Relaxed point defects in Ti3N5Sc3 (Pmmm)

Each is one defect in a periodic cell, named by the atoms that it adds and removes. Nearby atoms may have rearranged, and its site needn't be the most stable one. Unless it was free, the lattice is the bulk crystal's, which may come from another functional.

O in place of one N atom (N39OSc24Ti24), relaxed in r2SCAN:
88
Lattice="6.1747 8.671 0 6.1747 -8.671 0 -6.1747 0 -9.3086" pbc="T T T"
Ti -0.001 0 -9.301
Ti 3.089 0 -9.301
N -1.544 -4.336 -7.842
N 1.544 -4.338 -7.844
N -4.631 0 -7.835
N -1.545 0 -7.841
N 1.544 0 -7.843
N 4.632 0 -7.841
N -1.544 4.336 -7.842
N 1.544 4.338 -7.844
Ti 1.544 -6.505 -7.705
Ti -1.539 -2.173 -7.713
Ti 1.544 -2.17 -7.708
Ti 4.627 -2.173 -7.713
Ti -1.539 2.173 -7.713
Ti 1.544 2.17 -7.708
Ti 4.627 2.173 -7.713
Ti 1.544 6.505 -7.705
N 3.079 -6.51 -6.314
N 0.002 -2.169 -6.323
N 3.086 -2.169 -6.323
N 6.183 -2.161 -6.314
Sc -3.059 0 -6.285
Sc 6.146 0 -6.285
N 0.002 2.169 -6.323
N 3.086 2.169 -6.323
N 6.183 2.161 -6.314
N 3.079 6.51 -6.314
Sc -0.002 -4.336 -6.249
Sc 3.09 -4.336 -6.249
Sc 0.004 0 -6.249
Sc 3.084 0 -6.249
Sc -0.002 4.336 -6.249
Sc 3.09 4.336 -6.249
Sc 1.544 -6.478 -4.654
Sc 4.629 -6.503 -4.654
N 1.544 -4.346 -4.654
N 4.631 -4.336 -4.654
Sc 1.544 -2.17 -4.654
Sc 4.633 -2.168 -4.654
N -1.565 0 -4.654
N 1.544 0 -4.654
N 4.652 0 -4.654
O 7.718 0 -4.654
Sc 1.544 2.17 -4.654
Sc 4.633 2.168 -4.654
N 1.544 4.346 -4.654
N 4.631 4.336 -4.654
Sc 1.544 6.478 -4.654
Sc 4.629 6.503 -4.654
Sc 3.09 -4.336 -3.059
Sc 6.172 -4.335 -3.059
Sc 0.004 0 -3.06
Sc 3.084 0 -3.06
Sc 3.09 4.336 -3.059
Sc 6.172 4.335 -3.059
N 3.079 -6.51 -2.995
N 0.002 -2.169 -2.985
N 3.086 -2.169 -2.985
N 6.183 -2.161 -2.995
Sc 6.146 0 -3.023
Sc 9.291 0 -3.023
N 0.002 2.169 -2.985
N 3.086 2.169 -2.985
N 6.183 2.161 -2.995
N 3.079 6.51 -2.995
Ti 4.635 -6.498 -1.596
Ti 1.544 -2.17 -1.601
Ti 4.627 -2.173 -1.596
Ti 7.718 -2.166 -1.604
Ti 1.544 2.17 -1.601
Ti 4.627 2.173 -1.596
Ti 7.718 2.166 -1.604
Ti 4.635 6.498 -1.596
N 4.631 -4.336 -1.467
N 7.718 -4.333 -1.465
N 1.544 0 -1.465
N 4.632 0 -1.467
N 7.718 0 -1.474
N 10.805 0 -1.467
N 4.631 4.336 -1.467
N 7.718 4.333 -1.465
Ti 3.086 -4.336 0
Ti 6.176 -4.336 0
Ti -0.001 0 -0.007
Ti 3.089 0 -0.007
Ti 3.086 4.336 0
Ti 6.176 4.336 0
